Relaxed structures from a DFT study of an interstitial O2 molecule in amorphous Ga-Zn oxide (Ga:Zn = 1:1)

They can include metastable forms and reference structures, such as a clean host or a free molecule. Learned potentials proposed many of the starting structures, and made any amorphous part.

A periodic cell (Ga36O92Zn36, charge -2), relaxed in HSE06:
164
Lattice="12.6629 0 0 0 12.6629 0 0 0 12.6629" pbc="T T T"
O 9.402 0.558 0.084
Ga 1.252 5.208 0.137
Zn 4.079 6.523 0.059
O 12.036 12.071 0.088
O 0.916 7.008 0.23
O 6.638 1.543 0.349
Ga 0.564 10.712 0.32
Zn 7.698 12.367 0.357
Zn 2.336 0.499 0.47
Ga 3.596 9.91 0.461
O 2.321 11.202 0.501
O 3.616 1.956 0.568
O 7.512 4.338 1.024
O 12.078 1.912 1.082
Ga 12.286 7.948 1.131
Ga 10.817 0.477 1.251
O 8.887 6.415 1.423
O 0.421 4.224 1.487
Ga 6.984 6.141 1.458
Ga 7.683 9.42 1.546
Ga 9.356 4.504 1.58
O 0.432 9.511 1.695
O 7.067 11.142 1.687
O 8.943 2.608 1.833
O 6.528 8.041 1.966
Zn 6.918 2.652 2.102
O 4.06 6.457 2.075
O 3.763 9.275 2.137
O 1.45 0.615 2.208
Ga 3.846 2.203 2.376
Ga 0.679 2.369 2.422
O 5.154 3.425 2.531
O 9.262 9.143 2.524
O 9.848 1.811 2.576
O 11.66 7.071 2.554
O 10.587 12.031 2.696
Ga 4.897 7.962 2.786
O 4.292 0.459 2.898
Zn 12.231 5.253 2.989
Zn 9.793 7.219 3.039
Zn 1.886 9.312 2.975
O 2.372 3.028 3.062
O 10.434 4.526 3.065
Zn 6.089 12.186 3.107
Ga 4.591 5.046 3.168
O 6.353 5.711 3.225
Ga 2.604 12.598 3.447
O 7.181 1.123 3.527
Ga 10.097 10.464 3.478
Zn 9.093 0.418 3.788
O 2.513 10.84 3.995
O 12.605 2.477 4.144
O 1.375 8.108 4.4
Zn 10.114 3.24 4.513
O 8.791 6.474 4.452
Ga 7.498 5.258 4.62
O 4.833 8.231 4.607
O 11.434 9.949 4.633
O 5.947 10.95 4.577
O 8.844 11.271 4.616
O 8.034 3.518 4.71
O 3.673 5.23 4.726
Zn 1.606 3.443 4.838
O 0.612 5.237 4.809
Zn 4.245 10.189 4.858
O 2.288 0.61 5.119
Ga 6.939 2.079 5.127
Zn 2.25 6.502 5.092
Ga 12.428 8.491 5.145
Zn 12.219 1.023 5.271
O 10.229 1.309 5.36
O 5.245 2.579 5.454
O 11.171 7.208 5.456
Ga 7.457 10.536 5.557
O 7.673 8.694 5.842
Zn 1.783 11.457 5.781
Ga 6.1 7.684 5.866
Zn 3.804 1.405 5.963
Ga 11.931 5.621 6.018
Zn 9.231 7.457 6.009
O 6.527 5.895 6.084
Zn 4.412 4.216 6.218
O 10.719 4.271 6.223
O 0.082 12.167 6.345
O 7.584 0.903 6.446
O 2.623 3.112 6.461
Zn 11.38 10.722 6.464
O 3.232 10.405 6.563
Ga 9.39 0.603 6.844
O 2.476 7.003 7.001
O 12.564 9.133 6.965
O 4.587 0.117 7.153
O 7.119 11.011 7.304
Zn 3.347 8.644 7.402
O 9.98 11.595 7.355
O 5.328 8.161 7.471
Ga 9.781 4.707 7.727
Ga 6.339 12.66 7.672
O 12.248 6.099 7.785
O 9.316 6.53 7.762
O 8.246 3.786 7.868
Zn 6.814 5.032 7.917
O 5.03 4.281 8.013
Zn 0.563 0.133 8.141
O 0.279 2.108 8.086
Ga 1.853 3.021 8.1
Ga 3.715 11.341 8.137
Ga 12.413 7.877 8.281
Zn 6.554 9.516 8.488
O 9.7 1.275 8.592
Ga 2.267 6.303 8.649
O 2.369 12.426 8.797
O 6.49 1.281 9.023
Zn 5.145 2.655 9.004
O 1.628 4.614 8.962
Zn 5.277 6.845 9.01
Zn 8.11 2.316 9.13
O 3.1 9.657 9.085
O 5.329 11.209 9.106
Zn 11.327 2.229 9.173
Zn 10.252 11.922 9.236
Ga 9.352 7.489 9.319
O 3.127 2.501 9.391
O 10.683 4.273 9.37
O 11.046 8.332 9.459
O 8.128 8.793 9.531
Zn 12.516 5.093 9.61
O 1 7.337 9.574
O 12.087 12.399 9.606
O 6.859 5.953 9.71
O 3.665 6.246 9.798
O 5.646 8.498 10.093
Ga 2.814 0.863 10.171
Zn 3.433 4.387 10.509
Ga 4.099 9.249 10.519
O 10.121 10.734 10.721
Ga 5.582 11.834 10.796
O 8.228 3.404 10.882
Ga 9.63 4.612 10.898
O 9.354 6.427 10.873
O 4.453 0.604 11.035
O 5.183 3.42 10.985
Ga 11.346 9.444 10.968
Zn 8.324 10.157 10.969
O 11.492 2.044 11.106
Ga 12.38 0.437 11.249
Zn 6.606 4.719 11.25
Zn 6.945 7.589 11.153
O 7.306 11.756 11.215
Zn 1.437 8.054 11.309
O 1.512 0.862 11.424
O 0.448 9.766 11.374
O 0.156 4.521 11.468
O 4.683 10.53 11.791
O 3.287 8.367 12.008
Ga 5.085 2 12.151
O 2.967 5.024 12.287
Zn 8.52 2.23 12.425
O 8.005 8.837 12.431
Ga 11.892 3.262 12.489
O 6.069 6.301 12.452
O 11.048 8.432 12.506
O 10.28 4.218 12.596
Zn 9.438 7.461 12.577
